Relaxed crystal structures

PtSiS (P213), relaxed in r2SCAN+D4:
{"group": "P2_13", "cell": {"a": 5.791}, "sites": [["Pt", "4a", 0.0094, 0.0094, 0.0094], ["Si", "4a", 0.6075, 0.6075, 0.6075], ["S", "4a", 0.3873, 0.3873, 0.3873]]}

IrSbS (P213), relaxed in r2SCAN+D4:
{"group": "P2_13", "cell": {"a": 6.052}, "sites": [["Ir", "4a", 0.9877, 0.9877, 0.9877], ["Sb", "4a", 0.6223, 0.6223, 0.6223], ["S", "4a", 0.3835, 0.3835, 0.3835]]}

PtSeS (R3m), relaxed in r2SCAN+D4:
{"group": "R3m", "cell": {"a": 3.614, "c": 16.945}, "sites": [["Pt", "3a", 0, 0, 0], ["S", "3a", 0, 0, 0.7386], ["Se", "3a", 0, 0, 0.254]]}

LaAsS (Pnma), relaxed in r2SCAN+D4:
{"group": "Pnma", "cell": {"a": 17.714, "b": 3.958, "c": 4.065}, "sites": [["La", "4c", 0.1463, 0.25, 0.7299], ["As", "4c", 0.0024, 0.25, 0.1992], ["S", "4c", 0.3142, 0.25, 0.7327]]}

PtGeS (Pca21), relaxed in r2SCAN+D4:
{"group": "Pca2_1", "cell": {"a": 5.878, "b": 5.917, "c": 5.85}, "sites": [["Pt", "4a", 0.0028, 0.2502, 0], ["Ge", "4a", 0.1133, 0.1317, 0.3864], ["S", "4a", 0.1136, 0.6369, 0.111]]}
